Relaxed crystal structures

NdCrO3 (Pnma), relaxed in r2SCAN+U+rVV10:
{"group": "Pnma", "cell": {"a": 5.492, "b": 7.692, "c": 5.417}, "sites": [["Nd", "4c", 0.0441, 0.25, 0.49], ["Cr", "4a", 0, 0, 0], ["O", "4c", 0.483, 0.25, 0.5795], ["O", "8d", 0.2119, 0.5425, 0.7112]]}

TmCrO3 (Pnma), relaxed in r2SCAN+U+rVV10:
{"group": "Pnma", "cell": {"a": 5.493, "b": 7.45, "c": 5.151}, "sites": [["Tm", "4c", 0.0726, 0.25, 0.479], ["Cr", "4a", 0, 0, 0], ["O", "4c", 0.4584, 0.25, 0.6166], ["O", "8d", 0.1952, 0.5585, 0.6889]]}

GdCrO3 (Pnma), relaxed in r2SCAN+U+rVV10:
{"group": "Pnma", "cell": {"a": 5.519, "b": 7.589, "c": 5.296}, "sites": [["Gd", "4c", 0.0605, 0.25, 0.485], ["Cr", "4a", 0, 0, 0], ["O", "4c", 0.4714, 0.25, 0.5963], ["O", "8d", 0.2019, 0.5499, 0.6984]]}

ScCrO3 (Pnma), relaxed in r2SCAN+U+rVV10:
{"group": "Pnma", "cell": {"a": 5.355, "b": 7.372, "c": 5.012}, "sites": [["Sc", "4c", 0.0727, 0.25, 0.475], ["Cr", "4a", 0, 0, 0], ["O", "4c", 0.4399, 0.25, 0.6388], ["O", "8d", 0.1906, 0.5696, 0.6838]]}

BiCrO3 (Pnma), relaxed in r2SCAN+U+rVV10:
{"group": "Pnma", "cell": {"a": 5.551, "b": 7.72, "c": 5.392}, "sites": [["Bi", "4c", 0.0471, 0.25, 0.4923], ["Cr", "4a", 0, 0, 0], ["O", "4c", 0.4775, 0.25, 0.5869], ["O", "8d", 0.2034, 0.542, 0.7002]]}

InCrO3 (Pnma), relaxed in r2SCAN+U+rVV10:
{"group": "Pnma", "cell": {"a": 5.36, "b": 7.541, "c": 5.16}, "sites": [["In", "4c", 0.0617, 0.25, 0.4797], ["Cr", "4a", 0, 0, 0], ["O", "4c", 0.4421, 0.25, 0.6252], ["O", "8d", 0.1951, 0.5661, 0.6912]]}

CaCrO3 (Pnma), relaxed in r2SCAN+U+rVV10:
{"group": "Pnma", "cell": {"a": 5.359, "b": 7.383, "c": 5.26}, "sites": [["Ca", "4c", 0.0395, 0.25, 0.4933], ["Cr", "4a", 0, 0, 0], ["O", "4c", 0.4864, 0.25, 0.5683], ["O", "8d", 0.2066, 0.5361, 0.7174]]}
